Relaxed point defects in Ag6GeSO8 (I41/amd)

Each is one defect in a periodic cell, named by the atoms that it adds and removes. Nearby atoms may have rearranged, and its site needn't be the most stable one. Unless it was free, the lattice is the bulk crystal's, which may come from another functional.

One O vacancy (Ag24Ge4O31S4), relaxed in r2SCAN:
63
Lattice="-6.9806 -6.9806 0 -3.4903 3.4903 9.1505 -13.9611 13.9611 18.301" pbc="T T T"
Ag -6.991 -5.184 1.997
O -2.268 1.843 3.203
O -7.061 -3.181 3.383
Ag -5.229 -0.275 4.561
Ag -9.013 -3.174 4.717
O -5.624 1.852 6.077
Ag -6.97 -1.754 6.536
Ge -10.463 -1.895 6.565
S -6.905 1.768 6.851
O -6.911 0.517 7.649
O -11.869 -1.853 7.691
O -9.055 -1.851 7.686
O -6.998 2.942 7.751
Ag -11.914 -0.097 9.044
Ag -9.024 -0.108 9.043
Ag -4.938 3.489 9.142
Ag -9.007 3.426 9.174
O -9.032 1.629 10.426
O -11.922 1.667 10.415
O -6.944 6.415 10.534
O -6.958 3.995 10.715
Ag -10.44 5.278 11.173
Ge -10.482 1.683 11.437
S -6.96 5.271 11.477
Ag -13.935 1.766 11.749
O -12.738 5.274 12.256
O -8.181 5.343 12.33
O -10.439 3.193 12.368
O -10.369 7.322 12.537
Ag -15.722 3.247 13.716
Ag -12.163 3.241 13.702
Ag -12.186 7.283 13.728
Ag -8.413 7.303 13.864
O -13.941 3.233 14.963
O -13.952 7.242 15.02
O -16.364 5.248 15.059
O -11.539 5.253 15.061
Ag -10.46 8.716 15.693
S -17.505 5.264 16.001
Ge -13.947 8.695 16.025
Ag -13.949 5.177 16.272
O -17.498 4.019 16.811
O -17.411 6.447 16.887
O -15.401 8.696 17.023
O -12.496 8.69 17.028
Ag -15.394 6.931 18.306
Ag -19.485 6.988 18.273
Ag -15.404 10.438 18.329
Ag -12.481 10.448 18.329
O -15.387 12.191 19.617
O -12.487 12.227 19.604
O -17.454 7.486 19.746
O -17.466 9.912 19.663
S -17.452 8.729 20.562
Ge -13.931 12.211 20.623
Ag -17.459 12.169 20.88
O -18.659 8.756 21.427
O -13.973 13.709 21.561
Ag -19.21 10.766 22.88
Ag -15.704 13.694 22.879
O -17.448 13.646 24.181
O -22.279 8.828 24.381
Ag -17.443 15.678 25.543
